Relaxed structures: Pm-3m SrMnO3(110) on F-43m BP(110)

1 cell of SrMnO3(110) on 3 of BP(110), with [1-10] along [1-1-2]; the film is strained by +3.5% and +3.5% in the plane and −1.4% along its normal. The learned potential PET-MAD placed the film on the substrate, for up to three pairs of terminations. DFT then relaxed up to 6 Å on each side of the interface, with the rest of the substrate held and the rest of the film rigid, and the same atoms of each slab alone.

The interface (42 B, 18 Mn, 54 O, 42 P and 18 Sr atoms), relaxed in r2SCAN+rVV10:
174
Lattice="3.201 4.527 0 -6.4021 4.527 0 0 0 60.48" pbc="T T F"
P 0 1.087 7.38
P -3.201 5.614 7.38
P 0 5.614 7.38
B -1.599 2.029 7.85
B -4.801 6.556 7.85
B -1.599 6.556 7.85
B 0 0.004 9.098
P -4.801 3.427 9.121
P -1.6 3.427 9.121
P 1.601 3.427 9.121
B -3.201 4.531 9.098
B 0 4.531 9.098
P 0.001 1.128 10.718
B -1.599 2.262 10.731
P -3.2 5.655 10.718
P 0.001 5.655 10.718
B -4.801 6.789 10.731
B -1.6 6.789 10.731
B 0 0 12.325
P -4.802 3.395 12.325
P -1.601 3.395 12.325
P 1.601 3.395 12.325
B -3.201 4.527 12.325
B 0 4.527 12.325
P 0 1.132 13.925
B -1.6 2.264 13.925
B 1.6 2.263 13.925
P -3.201 5.659 13.925
P 0 5.659 13.925
B -1.601 6.79 13.925
B 0 0 15.526
P -4.802 3.395 15.526
P -1.601 3.395 15.526
P 1.601 3.395 15.526
B -3.201 4.527 15.526
B 0 4.527 15.526
P 0 1.132 17.126
B -1.6 2.264 17.126
B 1.6 2.263 17.126
P -3.201 5.659 17.126
P 0 5.659 17.126
B -1.601 6.79 17.126
B 0 0 18.727
P -4.802 3.395 18.727
P -1.601 3.395 18.727
P 1.601 3.395 18.727
B -3.201 4.527 18.727
B 0 4.527 18.727
P 0 1.132 20.327
B -1.6 2.264 20.327
B 1.6 2.263 20.327
P -3.201 5.659 20.327
P 0 5.659 20.327
B -1.601 6.79 20.327
B 0 0 21.928
P -4.802 3.395 21.928
P -1.601 3.395 21.928
P 1.601 3.395 21.928
B -3.201 4.527 21.928
B 0 4.527 21.928
P 0.003 1.131 23.535
B -1.604 2.258 23.526
P -3.199 5.662 23.522
P -0.005 5.656 23.532
B -4.798 6.791 23.519
B -1.6 6.795 23.549
P -1.605 3.378 25.132
P 1.6 3.403 25.108
B -3.188 4.527 25.111
B -0.011 4.511 25.119
B 0.001 0.01 25.151
P -4.792 3.408 25.175
B -1.634 2.22 26.715
B 1.587 2.285 26.689
P 0.008 5.596 26.742
P -3.194 5.719 26.707
P 0.001 1.149 26.774
B -1.557 6.772 26.801
B -3.157 4.316 27.943
P 1.677 3.373 28.29
B -3.194 9.031 28.305
P -1.65 3.279 28.396
P -4.793 3.502 28.392
B -0.043 4.49 28.402
O -4.501 6.864 29.457
O -0.339 5.25 29.55
O -1.486 7.634 29.971
Mn 0.391 6.493 30.743
Mn -3.054 8.923 30.705
Sr -2.898 5.531 30.915
O -1.267 1.03 30.978
Sr 0.21 3.168 31.061
O -2.291 3.329 31.941
O -5.146 5.41 32.064
O -0.673 5.471 32.204
O -3.692 7.609 32.152
O 0.192 3.121 33.443
Mn -4.519 6.519 33.436
Mn -1.389 4.327 33.466
O -2.96 5.415 33.546
Sr 1.85 5.377 33.545
Sr -1.366 7.709 33.53
O -2.228 3.061 34.717
O -0.593 5.324 34.821
O -5.401 5.372 34.754
O -3.791 7.681 34.796
Sr 0.224 3.132 36.099
Sr -2.978 5.396 36.099
O 1.824 5.396 36.099
Mn 0.224 6.527 36.099
O -1.377 7.659 36.099
Mn -2.977 8.791 36.099
O -2.177 3.132 37.42
O -5.378 5.396 37.42
O -0.577 5.396 37.42
O -3.778 7.659 37.42
O 0.224 3.132 38.741
Mn -1.377 4.264 38.741
O -2.978 5.396 38.741
Sr 1.824 5.396 38.741
Mn -4.578 6.527 38.741
Sr -1.377 7.659 38.741
O -2.177 3.132 40.061
O -5.378 5.396 40.061
O -0.577 5.396 40.061
O -3.778 7.659 40.061
Sr 0.224 3.132 41.382
Sr -2.978 5.396 41.382
O 1.824 5.396 41.382
Mn 0.224 6.527 41.382
O -1.377 7.659 41.382
Mn -2.977 8.791 41.382
O -2.177 3.132 42.703
O -5.378 5.396 42.703
O -0.577 5.396 42.703
O -3.778 7.659 42.703
O 0.224 3.132 44.023
Mn -1.377 4.264 44.023
O -2.978 5.396 44.023
Sr 1.824 5.396 44.023
Mn -4.578 6.527 44.023
Sr -1.377 7.659 44.023
O -2.177 3.132 45.344
O -5.378 5.396 45.344
O -0.577 5.396 45.344
O -3.778 7.659 45.344
Sr 0.224 3.132 46.665
Sr -2.978 5.396 46.665
O 1.824 5.396 46.665
Mn 0.224 6.527 46.665
O -1.377 7.659 46.665
Mn -2.977 8.791 46.665
O -0.619 5.335 47.897
O -3.818 7.602 47.898
O -2.21 3.087 48.099
O -5.411 5.35 48.099
O 0.239 3.148 49.338
Mn -1.352 4.298 49.348
O -2.968 5.416 49.337
Sr 1.845 5.427 49.263
Mn -4.552 6.563 49.346
Sr -1.355 7.69 49.263
O -0.464 5.555 50.42
O -3.666 7.82 50.423
O -2.006 3.379 50.947
O -5.209 5.638 50.958
O -1.248 1.063 51.816
O -4.44 3.32 51.816
Mn 0.221 6.52 51.83
Mn -2.977 8.787 51.83
Sr 0.379 3.354 52.146
Sr -2.821 5.617 52.146
O -0.468 5.549 53.096
O -3.662 7.822 53.098

The strained slab of Pm-3m SrMnO3(110) alone (18 Mn, 54 O and 18 Sr atoms), relaxed in r2SCAN+rVV10:
90
Lattice="3.201 4.527 0 -6.4021 4.527 0 0 0 38.4" pbc="T T F"
O 2.4 3.695 7.528
O -1.019 5.413 7.678
O -1.891 2.193 7.91
Mn -0.136 6.493 8.583
Mn -2.965 8.625 8.745
O -4.435 3.32 8.832
Sr 0.147 3.393 8.758
Sr -3.126 5.465 8.92
O 0.766 1.114 9.345
O -0.159 5.678 10.139
O -3.891 7.918 10.085
O -1.965 3.621 10.207
O -2.781 5.812 11.377
Sr -1.197 1.231 11.54
O 0.31 3.409 11.53
Mn -1.211 4.57 11.493
Sr -4.335 3.406 11.598
Mn -4.414 6.92 11.577
O -5.17 5.696 12.745
O -2.016 3.598 12.84
O -0.322 5.846 12.807
O -3.521 8.141 12.854
O -1.163 1.273 14.152
Mn -2.764 2.405 14.152
O -4.365 3.536 14.152
Sr 0.437 3.536 14.152
Mn -5.965 4.668 14.152
Sr -2.764 5.8 14.152
O -1.964 3.536 15.472
O -5.165 5.8 15.472
O -0.363 5.8 15.472
O -3.564 8.063 15.472
Sr -1.163 1.273 16.793
Sr -4.365 3.536 16.793
O 0.437 3.536 16.793
Mn -1.163 4.668 16.793
O -2.764 5.8 16.793
Mn -4.365 6.931 16.793
O -1.964 3.536 18.114
O -5.165 5.8 18.114
O -0.363 5.8 18.114
O -3.564 8.063 18.114
O -1.163 1.273 19.434
Mn -2.764 2.405 19.434
O -4.365 3.536 19.434
Sr 0.437 3.536 19.434
Mn -5.965 4.668 19.434
Sr -2.764 5.8 19.434
O -1.964 3.536 20.755
O -5.165 5.8 20.755
O -0.363 5.8 20.755
O -3.564 8.063 20.755
Sr -1.163 1.273 22.076
Sr -4.365 3.536 22.076
O 0.437 3.536 22.076
Mn -1.163 4.668 22.076
O -2.764 5.8 22.076
Mn -4.365 6.931 22.076
O -1.964 3.536 23.396
O -5.165 5.8 23.396
O -0.363 5.8 23.396
O -3.564 8.063 23.396
O -1.163 1.273 24.717
Mn -2.764 2.405 24.717
O -4.365 3.536 24.717
Sr 0.437 3.536 24.717
Mn -5.965 4.668 24.717
Sr -2.764 5.8 24.717
O -0.405 5.739 25.949
O -3.604 8.006 25.95
O -1.996 3.491 26.151
O -5.197 5.754 26.152
Sr -1.143 1.305 27.315
Sr -4.343 3.567 27.315
O 0.453 3.552 27.39
Mn -1.139 4.702 27.4
O -2.755 5.82 27.39
Mn -4.339 6.967 27.398
O -0.251 5.96 28.472
O -3.452 8.224 28.475
O -1.793 3.783 29
O -4.995 6.042 29.01
O -1.034 1.467 29.868
Mn -2.766 2.397 29.883
O -4.226 3.724 29.868
Mn -5.965 4.664 29.882
Sr 0.592 3.758 30.198
Sr -2.607 6.022 30.199
O -0.255 5.953 31.148
O -3.449 8.226 31.151
